Relaxed structures from a DFT study of Ti on In's site at the coherent twin boundary on (111) in InAs (F-43m)

They can include metastable forms and reference structures, such as a clean host or a free molecule. Learned potentials proposed many of the starting structures, and made any amorphous part.

A guest at one site (As120In119Ti, charge +1), relaxed in r2SCAN:
240
Lattice="12.9594 -7.4821 0 0 14.9643 0 0 0 35.287" pbc="T T T"
In 10.814 -3.748 0
In 6.47 3.734 0
In 2.163 11.237 0
As 6.49 -3.745 2.634
As 4.328 -0.004 2.639
As 8.649 -0.005 2.634
As 2.162 3.749 2.639
As 10.793 3.736 2.634
As 0.003 7.491 2.634
As 4.322 7.491 2.634
As 8.634 7.477 2.634
As 12.955 7.478 2.639
As 10.816 -3.749 2.659
As 6.467 3.732 2.66
As 2.162 11.24 2.66
In 6.493 -1.253 3.505
In 2.162 -1.224 3.523
In 10.811 -1.246 3.515
In 0.022 2.482 3.522
In 4.302 2.483 3.522
In 8.638 2.486 3.515
In 12.958 2.502 3.515
In 2.163 6.248 3.505
In 6.474 6.235 3.515
In 10.791 6.229 3.506
In 4.327 9.984 3.515
In 8.647 9.969 3.515
As 8.661 -4.995 6.162
As 6.49 -1.252 6.15
As 10.817 -1.259 6.161
As 2.162 -1.105 6.215
As 0.123 2.424 6.215
As 4.2 2.424 6.215
As 8.623 2.486 6.162
As 2.163 6.245 6.151
As 6.467 6.222 6.162
As 10.793 6.229 6.151
As 0.007 9.996 6.162
As 4.32 9.996 6.162
In 4.331 -2.473 7.059
In 8.651 -2.499 7.056
Ti 2.161 1.248 7.063
In 6.468 1.229 7.059
In 10.803 1.248 7.054
In 0.025 4.987 7.059
In 4.3 4.985 7.06
In 8.633 4.982 7.056
In 12.953 5.009 7.06
In 2.163 8.74 7.056
In 6.483 8.729 7.054
In 10.815 8.71 7.059
As 2.16 1.247 9.551
As 4.322 -2.496 9.704
As 8.638 -2.493 9.704
As 6.483 1.245 9.704
As 10.8 1.246 9.701
As 0.001 4.99 9.704
As 4.321 4.99 9.704
As 8.643 4.989 9.704
As 12.957 4.986 9.705
As 2.161 8.726 9.704
As 6.481 8.729 9.701
As 10.798 8.728 9.704
In 8.635 -4.984 10.59
In 12.954 -4.985 10.57
In 6.48 -1.248 10.594
In 10.794 -1.246 10.59
In 4.326 2.497 10.57
In 8.645 2.497 10.59
In 2.16 6.235 10.594
In 6.487 6.237 10.591
In 10.799 6.235 10.594
In 0.002 9.969 10.59
In 4.319 9.969 10.59
In 2.16 13.71 10.57
As 2.16 -1.231 13.21
As 6.482 -1.249 13.231
As 10.803 -1.247 13.227
As 0.014 2.486 13.21
As 4.306 2.486 13.21
As 8.638 2.49 13.228
As 12.957 2.496 13.228
As 2.16 6.238 13.231
As 6.476 6.235 13.228
As 10.796 6.233 13.231
As 4.321 9.979 13.228
As 8.641 9.973 13.228
In 6.482 -3.742 14.115
In 10.805 -3.745 14.097
In 4.323 -0.003 14.112
In 8.641 -0.003 14.115
In 2.16 3.745 14.112
In 6.473 3.737 14.098
In 10.796 3.739 14.116
In 0 7.485 14.115
In 4.319 7.485 14.115
In 8.637 7.48 14.116
In 12.955 7.48 14.112
In 2.159 11.23 14.098
As 10.804 -3.745 16.741
As 6.472 3.737 16.742
As 2.158 11.23 16.742
As 6.48 -3.742 16.755
As -0.001 0 16.751
As 4.318 0 16.752
As 8.639 -0.002 16.755
As 2.159 3.74 16.751
As 10.796 3.741 16.755
As -0.001 7.484 16.755
As 4.318 7.484 16.755
As 8.637 7.481 16.755
In 4.318 -2.494 17.636
In 8.644 -2.498 17.632
In 12.958 -2.494 17.635
In 2.158 1.247 17.637
In 6.478 1.246 17.636
In 10.798 1.247 17.639
In 4.318 4.988 17.636
In 8.632 4.984 17.633
In 12.957 4.988 17.636
In 2.158 8.736 17.633
In 6.478 8.729 17.639
In 10.798 8.728 17.635
As 10.798 -6.235 20.278
As 4.317 -2.494 20.278
As 8.641 -2.496 20.276
As 12.958 -2.495 20.278
As 2.158 1.247 20.279
As 6.477 1.247 20.278
As 10.798 1.247 20.281
As 4.318 4.987 20.278
As 8.635 4.986 20.276
As 12.958 4.989 20.278
As 2.158 8.733 20.276
As 6.478 8.729 20.281
In 12.957 -4.988 21.162
In 2.158 -1.247 21.162
In 6.479 -1.248 21.157
In 10.798 -1.247 21.161
In 4.317 2.494 21.162
In 8.637 2.493 21.161
In 12.957 2.495 21.161
In 2.158 6.237 21.157
In 6.477 6.235 21.161
In 10.795 6.234 21.157
In 4.318 9.977 21.161
In 8.638 9.976 21.161
As 8.638 -4.988 23.805
As 12.958 -4.988 23.805
As 2.158 -1.246 23.806
As 6.478 -1.247 23.801
As 10.798 -1.247 23.804
As 4.317 2.494 23.806
As 8.637 2.494 23.805
As 12.957 2.494 23.805
As 2.158 6.236 23.802
As 6.477 6.235 23.805
As 10.797 6.235 23.802
As 4.318 9.977 23.805
In 6.478 -3.741 24.69
In 10.797 -3.741 24.689
In 4.319 -0.001 24.691
In 8.637 -0.001 24.69
In 12.958 0 24.69
In 2.157 3.742 24.691
In 6.477 3.741 24.69
In 10.797 3.742 24.69
In 4.317 7.482 24.69
In 8.637 7.481 24.69
In 12.956 7.481 24.691
In 2.157 11.223 24.69
As 6.48 -3.74 27.346
As 10.8 -3.741 27.344
As 4.321 -0.001 27.347
As 8.639 0 27.346
As 2.16 3.743 27.347
As 6.478 3.741 27.345
As 10.799 3.742 27.346
As 0 7.483 27.345
As 4.319 7.483 27.346
As 8.639 7.481 27.346
As 12.958 7.481 27.347
As 2.16 11.224 27.345
In 8.641 -4.988 28.222
In 2.16 -1.246 28.223
In 6.481 -1.247 28.227
In 10.8 -1.247 28.222
In 0 2.494 28.223
In 4.32 2.494 28.223
In 8.639 2.494 28.222
In 2.16 6.237 28.227
In 6.479 6.235 28.222
In 10.798 6.235 28.228
In 0 9.978 28.222
In 4.32 9.978 28.222
As 8.642 -4.989 30.87
As 2.161 -1.247 30.872
As 6.484 -1.249 30.877
As 10.802 -1.248 30.87
As 0.001 2.494 30.872
As 4.321 2.494 30.872
As 8.639 2.493 30.87
As 2.161 6.24 30.877
As 6.479 6.235 30.87
As 10.797 6.233 30.877
As 0.001 9.978 30.87
As 4.321 9.978 30.87
In 10.801 -6.235 31.749
In 4.321 -2.493 31.748
In 2.161 1.247 31.746
In 6.481 1.247 31.748
In 10.801 1.247 31.743
In 0.002 4.988 31.748
In 4.321 4.988 31.748
In 6.481 8.729 31.744
In 0.001 12.471 31.749
In 8.646 -2.497 31.752
In 8.635 4.985 31.753
In 2.161 8.736 31.752
As 4.325 -2.494 34.4
As 8.653 -2.5 34.405
As 2.162 1.247 34.397
As 6.483 1.245 34.4
As 10.801 1.247 34.392
As 0.003 4.991 34.4
As 4.321 4.991 34.401
As 8.631 4.982 34.405
As 2.162 8.742 34.405
As 6.482 8.729 34.393
As 10.8 8.727 34.401
As -0.001 12.47 34.401
In 6.487 -3.743 35.271
In 0.003 0 35.27
In 4.322 0 35.27
In 8.646 -0.003 35.27
In 2.162 3.741 35.27
In 10.797 3.739 35.271
In 0.003 7.488 35.271
In 4.322 7.488 35.271
In 8.638 7.479 35.271

A guest at one site (As120In119Ti, charge +1), relaxed in r2SCAN:
240
Lattice="12.9594 -7.4821 0 0 14.9643 0 0 0 35.287" pbc="T T T"
As 12.958 -7.482 2.639
As 6.481 -3.733 2.645
As 10.805 -3.744 2.645
As 4.32 -0.002 2.635
As 8.642 0 2.639
As 2.158 3.744 2.635
As 6.482 3.744 2.635
As 10.795 3.738 2.645
As 0.006 7.482 2.644
As 4.32 7.486 2.638
As 8.634 7.482 2.645
As 2.159 11.231 2.645
In 8.64 -4.986 3.516
In 2.159 -1.237 3.522
In 6.482 -1.237 3.521
In 10.803 -1.247 3.511
In 0.007 2.491 3.521
In 4.32 2.496 3.492
In 8.633 2.49 3.521
In 2.168 6.234 3.521
In 6.472 6.234 3.521
In 10.797 6.235 3.512
In 0 9.978 3.516
In 4.32 9.981 3.511
As 4.319 2.496 6.143
As 8.639 -4.986 6.167
As 2.159 -1.238 6.179
As 6.479 -1.238 6.179
As 10.799 -1.245 6.16
As 0.006 2.493 6.178
As 8.633 2.493 6.178
As 2.165 6.235 6.178
As 6.473 6.234 6.178
As 10.799 6.238 6.16
As -0.001 9.979 6.167
As 4.319 9.979 6.16
In 10.799 -6.235 7.046
In 4.32 -2.494 7.043
In 8.642 -2.49 7.046
In 12.957 -2.49 7.043
In 10.8 1.247 7.046
In 8.642 4.992 7.042
In 12.956 4.992 7.046
In 2.161 8.734 7.046
In 6.478 8.734 7.046
In 2.174 1.258 7.056
In 6.465 1.258 7.055
In 4.32 4.975 7.053
As 10.814 -6.23 9.703
As 8.629 -2.479 9.702
As 12.954 -2.488 9.698
As 10.783 1.252 9.703
As 8.644 4.994 9.698
As 2.164 8.717 9.702
As 6.473 8.718 9.702
As 0.009 12.485 9.703
As 4.319 12.467 9.698
As 2.269 1.314 9.755
As 6.367 1.314 9.755
As 4.319 4.864 9.753
In 8.639 -4.985 10.588
In 2.174 -1.245 10.596
In 6.463 -1.245 10.596
In 10.793 -1.241 10.595
In 0.006 2.511 10.596
Ti 4.319 2.498 10.56
In 8.631 2.511 10.595
In 2.151 6.225 10.595
In 6.487 6.225 10.595
In 10.804 6.241 10.595
In -0.001 9.979 10.588
In 4.318 9.972 10.595
As 4.319 2.495 13.057
As 8.638 -4.987 13.227
As 12.957 -4.995 13.231
As 2.151 -1.243 13.232
As 6.486 -1.243 13.231
As 10.802 -1.248 13.232
As 8.64 2.487 13.231
As 2.165 6.241 13.231
As 6.472 6.241 13.231
As 10.795 6.234 13.233
As -0.001 9.977 13.227
As 4.319 9.981 13.233
In 10.796 -3.74 14.117
In 4.318 0 14.084
In 8.646 -0.003 14.123
In 12.957 0.003 14.116
In 2.158 3.742 14.083
In 6.48 3.742 14.084
In 10.8 3.742 14.117
In 4.318 7.491 14.123
In 8.64 7.485 14.117
In 12.951 7.479 14.123
In 2.158 11.222 14.117
In 6.479 11.222 14.117
As 4.319 0.017 16.726
As 2.175 3.731 16.726
As 6.464 3.731 16.726
As 6.482 -3.738 16.755
As 10.801 -3.746 16.755
As 8.643 -0.003 16.759
As 10.797 3.736 16.755
As 0.004 7.481 16.755
As 4.319 7.485 16.759
As 8.634 7.482 16.755
As 12.955 7.479 16.76
As 2.157 11.226 16.755
In 4.319 -2.484 17.621
In 8.643 -2.497 17.643
In 2.157 1.245 17.633
In 6.481 1.245 17.633
In 10.802 1.243 17.643
In 0.009 4.981 17.621
In 4.319 4.989 17.633
In 8.629 4.982 17.621
In 12.954 4.985 17.643
In 2.16 8.732 17.643
In 6.478 8.733 17.643
In 10.795 8.725 17.643
As 4.32 -2.488 20.266
As 8.642 -2.497 20.283
As 2.161 1.246 20.273
As 6.478 1.246 20.273
As 10.802 1.243 20.282
As 0.008 4.981 20.265
As 4.32 4.984 20.273
As 8.632 4.982 20.266
As 12.957 4.985 20.283
As 2.16 8.729 20.283
As 6.479 8.729 20.283
As 10.797 8.725 20.283
In 10.807 -1.254 21.158
In 6.48 -1.248 21.16
In 0 2.49 21.159
In 4.32 2.492 21.161
In 8.639 2.49 21.159
In 2.161 6.232 21.159
In 6.478 6.233 21.159
In 10.792 6.228 21.158
In 0 9.974 21.167
In 4.319 9.982 21.158
In 8.639 9.974 21.167
In 2.159 13.716 21.16
As 10.804 -1.252 23.801
As 6.48 -1.249 23.801
As 0.001 2.491 23.801
As 4.32 2.491 23.802
As 8.639 2.491 23.801
As 2.161 6.232 23.801
As 6.479 6.232 23.801
As 10.796 6.23 23.801
As 0 9.973 23.808
As 4.32 9.978 23.801
As 8.64 9.973 23.808
As 2.16 13.715 23.802
In 6.48 -3.742 24.692
In 10.801 -3.745 24.692
In 4.32 -0.003 24.691
In 8.642 -0.004 24.687
In 2.16 3.738 24.691
In 6.479 3.738 24.691
In 10.798 3.737 24.692
In 0.001 7.478 24.692
In 4.32 7.482 24.687
In 8.638 7.478 24.692
In 12.957 7.478 24.687
In 2.16 11.222 24.692
As 6.481 -3.743 27.345
As 10.801 -3.743 27.345
As 4.321 -0.002 27.345
As 8.641 -0.002 27.341
As 2.161 3.739 27.344
As 6.481 3.739 27.344
As 10.8 3.739 27.345
As 0.001 7.48 27.345
As 4.321 7.481 27.341
As 8.641 7.48 27.345
As 2.161 11.222 27.345
As 0.001 14.962 27.342
In 8.641 -4.99 28.225
In 2.161 -1.248 28.225
In 6.482 -1.248 28.225
In 10.801 -1.248 28.225
In 0.002 2.491 28.225
In 4.321 2.492 28.224
In 8.641 2.491 28.225
In 2.162 6.234 28.224
In 6.48 6.234 28.224
In 10.802 6.234 28.225
In 0.001 9.974 28.225
In 4.321 9.974 28.225
As 8.641 -4.989 30.871
As 6.481 -1.249 30.871
As 10.799 -1.248 30.871
As 0 2.492 30.871
As 4.321 2.493 30.87
As 8.641 2.492 30.871
As 2.161 6.235 30.871
As 6.481 6.235 30.871
As 10.801 6.234 30.871
As 0.001 9.975 30.871
As 4.321 9.974 30.871
As 2.16 13.715 30.871
In 4.321 -2.496 31.747
In 2.161 1.246 31.748
In 6.481 1.246 31.748
In 0.001 4.988 31.747
In 4.321 4.987 31.748
In 8.642 4.988 31.747
In 10.8 -6.236 31.751
In 8.641 -2.496 31.751
In 10.801 1.246 31.751
In 2.161 8.729 31.751
In 6.481 8.729 31.751
In 0.001 12.469 31.751
As 4.321 -2.496 34.397
As 8.643 -2.495 34.401
As 2.161 1.247 34.397
As 6.48 1.247 34.397
As 10.802 1.246 34.401
As -0.001 4.989 34.396
As 4.32 4.988 34.397
As 8.642 4.989 34.397
As 12.958 4.987 34.401
As 2.161 8.732 34.401
As 6.48 8.732 34.401
As 10.798 8.728 34.401
In 6.482 -3.737 35.279
In 10.803 -3.743 35.279
In 0.001 0 35.274
In 4.321 -0.002 35.271
In 8.64 0 35.274
In 2.159 3.742 35.271
In 6.483 3.743 35.271
In 10.798 3.739 35.279
In 0.004 7.481 35.279
In 4.321 7.482 35.273
In 8.638 7.481 35.279
In 2.16 11.227 35.279

A guest at one site (As120In119Ti, charge +1), relaxed in r2SCAN:
240
Lattice="12.9594 -7.4821 0 0 14.9643 0 0 0 35.287" pbc="T T T"
As 6.478 -3.723 2.636
As 10.817 -3.747 2.636
As 8.646 -0.003 2.628
As 10.782 3.735 2.636
As 0.015 7.471 2.636
As 4.32 7.49 2.628
As 8.626 7.471 2.636
As 12.953 7.478 2.628
As 2.163 11.242 2.636
As 4.32 0.138 2.69
As 2.279 3.672 2.69
As 6.361 3.673 2.69
In 8.64 -4.988 3.525
In 10.809 -1.251 3.524
In 2.153 -1.228 3.529
In 6.487 -1.229 3.529
In 0.013 2.479 3.529
Ti 4.32 2.494 3.522
In 8.628 2.479 3.529
In 2.18 6.233 3.529
In 6.461 6.233 3.529
In 10.791 6.23 3.524
In 0 9.977 3.526
In 4.32 9.986 3.524
As 4.321 2.495 6.014
As 8.641 -4.988 6.164
As 2.166 -1.251 6.164
As 6.476 -1.251 6.164
As 10.799 -1.246 6.162
As 0 2.501 6.164
As 8.642 2.501 6.165
As 2.155 6.233 6.164
As 6.487 6.233 6.165
As 10.802 6.237 6.162
As 0.001 9.977 6.164
As 4.321 9.975 6.162
In 2.157 1.245 7.031
In 6.486 1.245 7.031
In 4.321 4.994 7.031
In 8.644 -2.493 7.055
In 12.954 -2.49 7.06
In 10.803 1.245 7.056
In 8.647 4.992 7.06
In 12.957 4.989 7.056
In 2.163 8.733 7.055
In 6.479 8.733 7.055
In 10.799 8.727 7.056
In 4.321 12.464 7.06
As 10.802 -6.234 9.703
As 8.639 -2.493 9.702
As 12.956 -2.492 9.705
As 10.799 1.248 9.702
As 2.171 1.253 9.681
As 6.469 1.253 9.681
As 4.32 4.975 9.681
As 8.644 4.99 9.705
As 2.16 8.727 9.702
As 6.48 8.727 9.702
As 0.002 12.471 9.702
As 4.32 12.466 9.705
In 8.64 -4.988 10.588
In 2.163 -1.244 10.578
In 6.477 -1.244 10.578
In 10.796 -1.245 10.59
In 0.004 2.495 10.578
In 4.32 2.494 10.593
In 8.636 2.494 10.578
In 2.162 6.231 10.578
In 6.478 6.231 10.578
In 10.803 6.237 10.59
In 0 9.976 10.588
In 4.32 9.972 10.59
As 8.64 -4.988 13.227
As 2.16 -1.243 13.219
As 6.481 -1.243 13.219
As 10.801 -1.247 13.228
As 0.004 2.491 13.219
As 4.321 2.494 13.229
As 8.637 2.491 13.219
As 2.165 6.233 13.219
As 6.476 6.233 13.219
As 10.8 6.235 13.228
As 0.001 9.976 13.227
As 4.321 9.977 13.228
In 6.48 -3.738 14.106
In 10.803 -3.743 14.106
In 0 0 14.11
In 4.32 -0.002 14.109
In 8.64 0 14.11
In 2.159 3.742 14.109
In 6.481 3.742 14.109
In 10.797 3.739 14.106
In 0.004 7.48 14.106
In 4.32 7.482 14.11
In 8.637 7.48 14.106
In 2.16 11.227 14.106
As 6.48 -3.739 16.75
As 10.801 -3.742 16.75
As 10.798 3.74 16.75
As 0.002 7.481 16.75
As 8.638 7.481 16.75
As 2.16 11.225 16.75
As 0 0 16.752
As 4.32 0 16.751
As 8.64 0 16.752
As 2.16 3.741 16.751
As 6.48 3.741 16.751
As 4.32 7.482 16.752
In 4.32 -2.494 17.635
In 8.641 -2.495 17.633
In 2.16 1.247 17.634
In 6.48 1.247 17.634
In 10.801 1.246 17.633
In 0 4.987 17.635
In 4.32 4.988 17.634
In 8.639 4.987 17.635
In 2.16 8.73 17.633
In 6.48 8.73 17.633
In 10.798 8.728 17.633
In -0.001 12.469 17.633
As 10.799 -6.236 20.278
As 4.32 -2.494 20.28
As 8.64 -2.495 20.278
As 2.16 1.247 20.279
As 6.479 1.247 20.279
As 10.8 1.247 20.278
As 0 4.988 20.28
As 4.32 4.987 20.279
As 8.639 4.988 20.28
As 2.16 8.729 20.278
As 6.48 8.729 20.278
As 0 12.469 20.278
In 8.639 -4.989 21.159
In 2.159 -1.247 21.159
In 6.48 -1.247 21.159
In 10.799 -1.247 21.159
In -0.001 2.493 21.159
In 4.319 2.493 21.16
In 8.639 2.493 21.159
In 2.16 6.235 21.159
In 6.479 6.235 21.159
In 10.799 6.235 21.159
In 0 9.976 21.159
In 4.319 9.975 21.159
As 8.639 -4.989 23.805
As 2.158 -1.247 23.805
As 6.48 -1.247 23.805
As 10.799 -1.247 23.805
As 0 2.492 23.805
As 4.319 2.494 23.805
As 8.639 2.492 23.805
As 2.161 6.235 23.805
As 6.478 6.235 23.805
As 10.799 6.235 23.805
As -0.001 9.976 23.805
As 4.319 9.976 23.805
In 6.478 -3.741 24.688
In 10.799 -3.742 24.688
In 4.319 -0.001 24.688
In 8.64 -0.001 24.692
In 2.158 3.741 24.688
In 6.479 3.741 24.688
In 10.798 3.741 24.688
In -0.001 7.481 24.688
In 4.319 7.483 24.692
In 8.638 7.481 24.688
In 12.957 7.481 24.692
In 2.159 11.223 24.688
As 6.48 -3.74 27.346
As 10.8 -3.742 27.346
As 4.32 0 27.346
As 2.159 3.741 27.346
As 6.48 3.741 27.346
As 10.799 3.741 27.346
As 0.001 7.482 27.346
As 8.639 7.482 27.346
As 2.16 11.224 27.346
As 8.643 -0.002 27.352
As 4.32 7.486 27.352
As 12.956 7.48 27.352
In 8.64 -4.988 28.219
In 2.16 -1.247 28.223
In 6.48 -1.247 28.223
In 10.805 -1.25 28.228
In 0 2.494 28.223
In 4.32 2.494 28.219
In 8.64 2.494 28.223
In 2.16 6.235 28.223
In 6.48 6.235 28.223
In 10.795 6.233 28.228
In 0 9.976 28.219
In 4.32 9.982 28.227
As 8.639 -4.988 30.867
As 12.958 -4.99 30.874
As 10.81 -1.253 30.879
As 6.482 -1.247 30.874
As 4.319 2.494 30.87
As 8.641 2.492 30.874
As 2.161 6.238 30.874
As 6.478 6.238 30.874
As 10.789 6.229 30.879
As 0 9.976 30.867
As 4.32 9.988 30.879
As 2.157 13.717 30.874
In 8.645 -2.496 31.745
In 2.16 1.248 31.743
In 6.479 1.248 31.743
In 10.804 1.244 31.745
In 4.32 4.988 31.743
In 12.955 4.986 31.745
In 2.161 8.734 31.745
In 6.479 8.734 31.745
In 10.796 8.726 31.745
In 4.32 -2.48 31.76
In 0.012 4.982 31.761
In 8.628 4.982 31.761
As 4.32 -2.477 34.42
As 8.647 -2.498 34.395
As 2.153 1.243 34.399
As 6.486 1.243 34.399
As 10.806 1.242 34.395
As 0.015 4.98 34.42
As 4.32 4.996 34.399
As 8.625 4.98 34.42
As 12.952 4.985 34.395
As 2.161 8.738 34.395
As 6.479 8.738 34.395
As 10.792 8.725 34.395
In 6.485 -3.734 35.276
In 10.804 -3.748 35.276
In 4.32 0.024 35.283
In 8.65 -0.005 35.268
In 2.181 3.73 35.282
In 6.46 3.73 35.283
In 10.796 3.734 35.276
In 0.009 7.483 35.276
In 4.32 7.494 35.268
In 8.631 7.483 35.276
In 12.95 7.477 35.268
In 2.156 11.231 35.276

A guest at one site (As120In119Ti, charge +1), relaxed in r2SCAN:
240
Lattice="12.9594 -7.4821 0 0 14.9643 0 0 0 35.287" pbc="T T T"
As 6.481 -3.74 2.639
As 10.8 -3.74 2.637
As 0.001 0.001 2.636
As 4.322 0.001 2.637
As 8.641 0.001 2.645
As 2.162 3.742 2.636
As 6.481 3.742 2.639
As 10.801 3.741 2.637
As 0.001 7.483 2.639
As 4.321 7.483 2.645
As 8.641 7.484 2.637
As 2.161 11.223 2.637
In 8.642 -4.987 3.515
In 2.162 -1.246 3.51
In 6.479 -1.247 3.518
In 10.803 -1.247 3.518
In 0.002 2.496 3.51
In 4.321 2.495 3.515
In 8.642 2.498 3.518
In 2.159 6.235 3.518
In 6.484 6.235 3.518
In 10.801 6.236 3.51
In 0.002 9.978 3.515
In 4.321 9.98 3.518
As 8.641 -4.987 6.165
As 10.804 -1.25 6.169
As 2.159 -1.245 6.161
As 6.475 -1.247 6.169
As 0.001 2.493 6.161
As 4.321 2.495 6.165
As 8.643 2.501 6.169
As 2.157 6.232 6.169
As 6.487 6.236 6.169
As 10.802 6.237 6.161
As 0.001 9.977 6.165
As 4.319 9.983 6.169
In 10.802 -6.235 7.04
In 8.639 -2.491 7.043
In 2.16 1.248 7.04
In 6.483 1.25 7.043
In 10.801 1.246 7.043
In 4.323 4.991 7.043
In 2.161 8.728 7.043
In 6.479 8.732 7.043
In 0.002 12.473 7.04
In 4.312 -2.487 7.058
In 0.001 4.979 7.057
In 8.65 4.995 7.058
As 10.792 -6.23 9.706
As 4.305 -2.485 9.727
As 8.632 -2.49 9.702
As 10.801 1.24 9.702
As 2.167 1.252 9.705
As 6.487 1.253 9.702
As 0 4.972 9.726
As 4.327 4.992 9.702
As 8.654 4.998 9.727
As 2.158 8.722 9.702
As 6.473 8.735 9.702
As 0 12.463 9.706
In 8.629 -4.982 10.576
In 10.794 -1.254 10.581
In 2.139 -1.235 10.587
In 6.475 -1.239 10.581
In 0 2.471 10.586
In 4.33 2.501 10.575
In 8.648 2.494 10.581
In 2.164 6.228 10.581
In 6.483 6.243 10.581
In 10.819 6.248 10.587
In -0.001 9.965 10.576
In 4.31 9.976 10.581
As 8.632 -4.984 13.221
As 10.802 -1.265 13.228
As 6.461 -1.241 13.228
As 4.326 2.498 13.22
As 8.653 2.506 13.228
As 2.155 6.217 13.228
As 6.496 6.241 13.228
As -0.001 9.969 13.221
As 4.305 9.988 13.228
As 2.04 -1.178 13.28
As -0.001 2.359 13.279
As 10.915 6.303 13.281
Ti 12.957 -7.482 14.106
In 10.791 -3.758 14.121
In 6.47 -3.737 14.117
In 4.307 0.015 14.121
In 8.638 0 14.115
In 2.166 3.723 14.12
In 6.487 3.746 14.117
In 10.817 3.744 14.122
In -0.001 7.473 14.116
In 4.318 7.482 14.115
In 8.649 7.497 14.122
In 2.14 11.226 14.122
As 12.958 7.481 16.6
As 10.803 -3.738 16.757
As 4.319 -0.008 16.758
As 8.638 -0.001 16.755
As 12.958 0.001 16.756
As 2.152 3.744 16.757
As 6.475 3.738 16.756
As 10.791 3.743 16.758
As 4.318 7.481 16.755
As 8.636 7.474 16.758
As 2.164 11.225 16.758
As 6.48 11.221 16.757
In 8.635 -2.494 17.643
In 12.957 -2.488 17.648
In 2.162 1.248 17.616
In 6.48 1.247 17.643
In 10.797 1.243 17.643
In 4.32 4.988 17.643
In 8.63 4.983 17.649
In 12.957 4.983 17.616
In 2.158 8.725 17.643
In 6.475 8.729 17.643
In 10.794 8.73 17.615
In 4.324 12.465 17.649
As 8.642 -2.496 20.281
As 12.958 -2.492 20.285
As 2.144 1.237 20.258
As 6.476 1.242 20.281
As 10.796 1.249 20.281
As 4.314 4.986 20.281
As 8.634 4.984 20.286
As 12.958 5.003 20.258
As 2.16 8.731 20.281
As 6.48 8.724 20.281
As 10.812 8.719 20.257
As 4.322 12.467 20.286
In 12.957 -4.987 21.161
In 6.481 -1.251 21.169
In 10.798 -1.245 21.169
In 4.31 2.488 21.15
In 8.634 2.49 21.169
In 12.958 2.501 21.151
In 2.157 6.237 21.168
In 6.475 6.231 21.169
In 10.795 6.232 21.161
In 4.321 9.973 21.169
In 8.645 9.97 21.15
In 2.161 13.714 21.161
As 6.48 -1.25 23.807
As 10.799 -1.247 23.807
As -0.001 2.491 23.8
As 4.312 2.489 23.793
As 8.637 2.492 23.807
As 2.159 6.235 23.807
As 6.477 6.232 23.807
As 10.8 6.234 23.8
As -0.001 9.982 23.793
As 4.32 9.974 23.807
As 8.645 9.971 23.793
As 2.157 13.716 23.8
In 10.799 -3.743 24.691
In 4.318 -0.003 24.691
In 8.638 -0.002 24.697
In 12.958 0.005 24.689
In 2.157 3.739 24.691
In 6.473 3.736 24.689
In 10.797 3.74 24.691
In 4.318 7.48 24.697
In 8.639 7.479 24.691
In 12.958 7.48 24.693
In 2.159 11.223 24.692
In 6.484 11.218 24.689
As 6.482 -3.743 27.342
As 10.8 -3.742 27.343
As 0 -0.001 27.344
As 4.32 -0.001 27.343
As 8.64 -0.001 27.347
As 2.16 3.74 27.343
As 6.478 3.739 27.341
As 10.8 3.74 27.343
As 0 7.484 27.341
As 4.32 7.481 27.347
As 8.64 7.481 27.343
As 2.16 11.223 27.343
In 8.641 -4.989 28.227
In 2.161 -1.248 28.225
In 6.48 -1.249 28.225
In 10.801 -1.247 28.225
In 0.001 2.494 28.225
In 4.32 2.493 28.227
In 8.639 2.495 28.225
In 2.159 6.235 28.225
In 6.481 6.233 28.225
In 10.8 6.235 28.225
In 0.001 9.977 28.227
In 4.322 9.977 28.225
As 8.64 -4.988 30.871
As 2.161 -1.247 30.869
As 6.48 -1.247 30.869
As 10.8 -1.248 30.869
As 0.001 2.494 30.869
As 4.321 2.494 30.871
As 8.64 2.494 30.869
As 2.16 6.235 30.869
As 6.481 6.235 30.869
As 10.8 6.235 30.869
As 0.001 9.975 30.871
As 4.32 9.976 30.869
In 10.801 -6.235 31.749
In 2.161 1.247 31.749
In 0.001 12.47 31.75
In 4.321 -2.494 31.751
In 8.64 -2.493 31.75
In 6.482 1.247 31.75
In 10.8 1.246 31.75
In 0.001 4.988 31.75
In 4.321 4.989 31.75
In 8.641 4.988 31.75
In 2.162 8.729 31.75
In 6.48 8.729 31.751
As 10.801 -6.235 34.396
As 4.321 -2.494 34.397
As 8.64 -2.492 34.398
As 2.161 1.248 34.396
As 6.482 1.247 34.398
As 10.8 1.246 34.398
As 0.001 4.989 34.397
As 4.321 4.99 34.398
As 8.641 4.989 34.397
As 2.162 8.729 34.398
As 6.48 8.729 34.398
As 0.001 12.47 34.396
In 6.481 -3.74 35.277
In 10.801 -3.74 35.275
In 0.002 0.001 35.274
In 4.322 0.001 35.275
In 8.641 0.001 35.281
In 2.162 3.742 35.274
In 6.481 3.742 35.276
In 10.801 3.741 35.275
In 0.001 7.483 35.276
In 4.321 7.483 35.281
In 8.641 7.483 35.275
In 2.162 11.223 35.275
